Relaxed structures: F-43m GaSb(110) on P63/mmc K3Bi(10-10)

5 cells of GaSb(110) on 2 of K3Bi(10-10), with [001] along [1-210]; the film is strained by +0.5% and +0.3% in the plane and −0.1% along its normal. The learned potential PET-MAD placed the film on the substrate, for up to three pairs of terminations. DFT then relaxed up to 6 Å on each side of the interface, with the rest of the substrate held and the rest of the film rigid, and the same atoms of each slab alone.

The interface (20 Bi, 55 Ga, 60 K and 55 Sb atoms), relaxed in r2SCAN+rVV10:
190
Lattice="6.1286 0 0 0 21.7129 0 0 0 64" pbc="T T F"
K 3.069 8.148 6.986
K 3.069 19.004 6.986
K 6.126 0.832 8.717
K 6.127 4.596 8.719
K 6.126 11.689 8.717
K 6.127 15.452 8.719
Bi 0.003 8.142 8.849
Bi 0.003 18.998 8.849
Bi 3.064 2.713 10.345
Bi 3.064 13.57 10.345
K 3.059 6.325 10.548
K 3.059 17.181 10.548
K 3.061 9.955 10.553
K 3.061 20.812 10.553
K 6.127 2.713 12.218
K 6.127 13.569 12.218
K 6.126 8.135 12.352
K 6.126 18.992 12.352
K 3.064 0.899 14.047
K 3.064 4.529 14.047
Bi 3.064 8.142 14.047
K 3.064 11.756 14.047
K 3.064 15.385 14.047
Bi 3.064 18.999 14.047
Bi 0 2.714 15.817
K 0 6.327 15.817
K 0 9.957 15.817
Bi 0 13.571 15.817
K 0 17.184 15.817
K 0 20.814 15.817
K 3.064 2.714 17.586
K 3.064 8.142 17.586
K 3.064 13.571 17.586
K 3.064 18.999 17.586
K 0 0.899 19.355
K 0 4.529 19.355
Bi 0 8.142 19.355
K 0 11.756 19.355
K 0 15.385 19.355
Bi 0 18.999 19.355
Bi 3.064 2.714 21.124
K 3.064 6.327 21.124
K 3.064 9.957 21.124
Bi 3.064 13.571 21.124
K 3.064 17.184 21.124
K 3.064 20.814 21.124
K 0 2.714 22.893
K 0 8.142 22.893
K 0 13.571 22.893
K 0 18.999 22.893
K 3.064 0.899 24.663
K 3.064 4.529 24.663
Bi 3.064 8.142 24.663
K 3.064 11.756 24.663
K 3.064 15.385 24.663
Bi 3.064 18.999 24.663
Bi 0 2.714 26.432
K 0 6.327 26.432
K 0 9.957 26.432
Bi 0 13.571 26.432
K 0 17.184 26.432
K 0 20.814 26.432
K 3.069 13.918 28.079
K 3.097 8 28.188
K 2.982 2.593 28.296
K 3.07 18.981 28.338
K 0.031 11.759 29.655
K 5.845 4.682 29.932
Bi 0.064 8.227 29.924
Bi 0.007 18.941 30.097
K 6.046 0.755 30.315
K 6.025 15.398 30.365
Bi 2.956 13.363 31.413
K 3.308 9.792 31.52
Bi 2.689 2.869 31.821
K 2.448 6.41 32.105
K 2.863 17.053 32.138
K 3.08 20.734 32.166
K 5.886 3.211 33.446
K 0.318 12.017 33.478
Sb 3.857 14.066 34.156
Ga 2.83 3.169 34.76
Sb 4.247 0.874 35.026
Sb 4.186 5.568 34.987
Sb 4.091 9.827 35.005
Sb 4.346 18.396 35.006
Ga 2.875 12.1 35.622
Ga 2.853 7.654 35.767
Ga 3.338 16.044 35.847
Ga 2.964 20.467 35.834
Sb 1.087 3.303 37.034
Ga 5.187 14.59 37.133
Sb 0.767 12.274 37.245
Ga 5.598 1.192 37.273
Ga 5.569 5.412 37.254
Ga 5.565 9.941 37.283
Sb 1.094 16.314 37.285
Ga 5.699 18.49 37.306
Sb 0.86 7.681 37.396
Sb 0.966 20.709 37.445
Sb 4.057 1.183 39.444
Ga 2.457 3.314 39.375
Sb 4.037 5.463 39.433
Sb 3.993 9.894 39.431
Ga 2.415 12.065 39.41
Sb 4.076 18.478 39.438
Ga 2.537 7.669 39.479
Sb 4.012 14.175 39.492
Ga 2.499 16.334 39.509
Ga 2.593 20.68 39.528
Ga 5.561 1.163 41.612
Sb 0.958 3.334 41.612
Ga 5.561 5.506 41.612
Sb 0.958 7.676 41.612
Ga 5.561 9.848 41.612
Sb 0.958 12.019 41.612
Ga 5.561 14.191 41.612
Sb 0.958 16.361 41.612
Ga 5.561 18.534 41.612
Sb 0.958 20.704 41.612
Sb 4.022 1.162 43.77
Ga 2.496 3.335 43.77
Sb 4.022 5.505 43.77
Ga 2.496 7.677 43.77
Sb 4.022 9.848 43.77
Ga 2.496 12.02 43.77
Sb 4.022 14.19 43.77
Ga 2.496 16.362 43.77
Sb 4.022 18.533 43.77
Ga 2.496 20.705 43.77
Ga 5.561 1.163 45.928
Sb 0.958 3.334 45.928
Ga 5.561 5.506 45.928
Sb 0.958 7.676 45.928
Ga 5.561 9.848 45.928
Sb 0.958 12.019 45.928
Ga 5.561 14.191 45.928
Sb 0.958 16.361 45.928
Ga 5.561 18.534 45.928
Sb 0.958 20.704 45.928
Sb 4.022 1.162 48.085
Ga 2.496 3.335 48.085
Sb 4.022 5.505 48.085
Ga 2.496 7.677 48.085
Sb 4.022 9.848 48.085
Ga 2.496 12.02 48.085
Sb 4.022 14.19 48.085
Ga 2.496 16.362 48.085
Sb 4.022 18.533 48.085
Ga 2.496 20.705 48.085
Ga 5.561 1.163 50.243
Sb 0.958 3.334 50.243
Ga 5.561 5.506 50.243
Sb 0.958 7.676 50.243
Ga 5.561 9.848 50.243
Sb 0.958 12.019 50.243
Ga 5.561 14.191 50.243
Sb 0.958 16.361 50.243
Ga 5.561 18.534 50.243
Sb 0.958 20.704 50.243
Sb 4.046 1.169 52.419
Ga 2.51 3.341 52.386
Sb 4.046 5.512 52.419
Ga 2.51 7.684 52.386
Sb 4.046 9.854 52.419
Ga 2.51 12.026 52.386
Sb 4.046 14.197 52.419
Ga 2.51 16.369 52.386
Sb 4.046 18.54 52.419
Ga 2.51 20.712 52.386
Sb 0.938 3.346 54.525
Sb 0.938 7.689 54.525
Sb 0.938 12.032 54.525
Sb 0.938 16.374 54.525
Sb 0.938 20.717 54.525
Ga 5.532 1.177 54.648
Ga 5.532 5.519 54.648
Ga 5.532 9.862 54.648
Ga 5.532 14.204 54.648
Ga 5.532 18.547 54.648
Ga 2.948 3.343 56.203
Ga 2.948 7.685 56.203
Ga 2.948 12.028 56.203
Ga 2.948 16.37 56.203
Ga 2.948 20.713 56.203
Sb 4.224 1.171 56.974
Sb 4.224 5.514 56.974
Sb 4.224 9.857 56.974
Sb 4.224 14.199 56.974
Sb 4.224 18.542 56.974

The strained slab of F-43m GaSb(110) alone (55 Ga and 55 Sb atoms), relaxed in r2SCAN+rVV10:
110
Lattice="6.1286 0 0 0 21.7129 0 0 0 35.84" pbc="T T F"
Sb 4.202 1.123 6.882
Sb 4.204 5.468 6.88
Sb 4.205 9.81 6.879
Sb 4.205 14.151 6.879
Sb 4.204 18.493 6.88
Ga 2.924 3.296 7.643
Ga 2.925 7.639 7.643
Ga 2.924 11.98 7.642
Ga 2.924 16.322 7.642
Ga 2.924 20.664 7.643
Ga 5.505 1.125 9.215
Ga 5.505 5.468 9.214
Ga 5.505 9.811 9.213
Ga 5.505 14.153 9.214
Ga 5.505 18.495 9.214
Sb 0.912 3.297 9.319
Sb 0.913 7.64 9.319
Sb 0.913 11.982 9.318
Sb 0.912 16.324 9.318
Sb 0.912 20.666 9.319
Sb 4.016 1.123 11.43
Sb 4.016 5.466 11.43
Sb 4.016 9.808 11.429
Sb 4.016 14.151 11.429
Sb 4.016 18.493 11.43
Ga 2.485 3.294 11.467
Ga 2.485 7.637 11.466
Ga 2.485 11.979 11.466
Ga 2.484 16.322 11.466
Ga 2.484 20.664 11.467
Ga 5.537 1.119 13.605
Sb 0.934 3.289 13.605
Ga 5.537 5.462 13.605
Sb 0.934 7.632 13.605
Ga 5.537 9.804 13.605
Sb 0.934 11.975 13.605
Ga 5.537 14.147 13.605
Sb 0.934 16.317 13.605
Ga 5.537 18.489 13.605
Sb 0.934 20.66 13.605
Sb 3.998 1.118 15.763
Ga 2.472 3.29 15.763
Sb 3.998 5.461 15.763
Ga 2.472 7.633 15.763
Sb 3.998 9.803 15.763
Ga 2.472 11.975 15.763
Sb 3.998 14.146 15.763
Ga 2.472 16.318 15.763
Sb 3.998 18.488 15.763
Ga 2.472 20.661 15.763
Ga 5.537 1.119 17.92
Sb 0.934 3.289 17.92
Ga 5.537 5.462 17.92
Sb 0.934 7.632 17.92
Ga 5.537 9.804 17.92
Sb 0.934 11.975 17.92
Ga 5.537 14.147 17.92
Sb 0.934 16.317 17.92
Ga 5.537 18.489 17.92
Sb 0.934 20.66 17.92
Sb 3.998 1.118 20.078
Ga 2.472 3.29 20.078
Sb 3.998 5.461 20.078
Ga 2.472 7.633 20.078
Sb 3.998 9.803 20.078
Ga 2.472 11.975 20.078
Sb 3.998 14.146 20.078
Ga 2.472 16.318 20.078
Sb 3.998 18.488 20.078
Ga 2.472 20.661 20.078
Ga 5.537 1.119 22.236
Sb 0.934 3.289 22.236
Ga 5.537 5.462 22.236
Sb 0.934 7.632 22.236
Ga 5.537 9.804 22.236
Sb 0.934 11.975 22.236
Ga 5.537 14.147 22.236
Sb 0.934 16.317 22.236
Ga 5.537 18.489 22.236
Sb 0.934 20.66 22.236
Sb 4.022 1.125 24.411
Ga 2.486 3.297 24.379
Sb 4.022 5.468 24.411
Ga 2.486 7.64 24.379
Sb 4.022 9.81 24.411
Ga 2.486 11.982 24.379
Sb 4.022 14.153 24.411
Ga 2.486 16.325 24.379
Sb 4.022 18.495 24.411
Ga 2.486 20.667 24.379
Sb 0.914 3.302 26.517
Sb 0.914 7.645 26.517
Sb 0.914 11.988 26.517
Sb 0.914 16.33 26.517
Sb 0.914 20.673 26.517
Ga 5.508 1.133 26.641
Ga 5.508 5.475 26.641
Ga 5.508 9.818 26.641
Ga 5.508 14.16 26.641
Ga 5.508 18.503 26.641
Ga 2.924 3.298 28.195
Ga 2.924 7.641 28.195
Ga 2.924 11.984 28.195
Ga 2.924 16.326 28.195
Ga 2.924 20.669 28.195
Sb 4.2 1.127 28.966
Sb 4.2 5.47 28.966
Sb 4.2 9.812 28.966
Sb 4.2 14.155 28.966
Sb 4.2 18.497 28.966
